Relaxed structures from a DFT study of the gas-phase reaction WCl5 + Si(CH3)(OSiH3)3 → W(CH3)Cl4 + SiCl(OSiH3)3; second reactant: a molecular model of a methyl, surface modeled: a low-k organosilicate

They can include metastable forms and fragments. Learned potentials proposed many of the starting structures.

A free molecule (1 C, 4 Cl, 3 H and 1 W atoms, doublet), relaxed in ωB97X-D3(BJ):
9
pbc="F F F"
W 0.47 0.031 -0.712
C -0.704 -0.036 0.997
H -1.447 -0.844 0.99
H 0.077 -0.285 1.747
H -1.144 0.933 1.266
Cl -0.674 0.518 -2.575
Cl 0.775 2.279 -0.313
Cl 0.008 -2.205 -1.015
Cl 2.64 -0.391 -0.385

The reactants' complex (1 C, 5 Cl, 12 H, 3 O, 4 Si and 1 W atoms, doublet), relaxed in ωB97X-D3(BJ):
26
pbc="F F F"
W 2.411 -1.057 -0.791
Cl 2.591 -0.195 1.293
Cl 1.659 -1.89 -2.778
Cl 4.6 -1.144 -1.273
Cl 2.455 -3.184 0.127
Cl 2.247 1.08 -1.705
C -1.375 0.874 -1.807
H -2.013 1.766 -1.71
H -0.552 1.103 -2.499
H -1.981 0.062 -2.235
Si -0.719 0.385 -0.165
O 0.113 1.52 0.607
Si 0.827 3.005 0.541
H 2.274 2.884 0.813
H 0.58 3.627 -0.782
H 0.188 3.831 1.596
O 0.227 -1.026 -0.351
Si -0.643 -2.506 -0.281
H -0.015 -3.513 -1.141
H -1.986 -2.194 -0.817
H -0.715 -2.92 1.134
O -1.901 -0.112 0.838
Si -2.033 -0.096 2.487
H -2.368 1.273 2.949
H -3.118 -1.037 2.851
H -0.752 -0.535 3.096
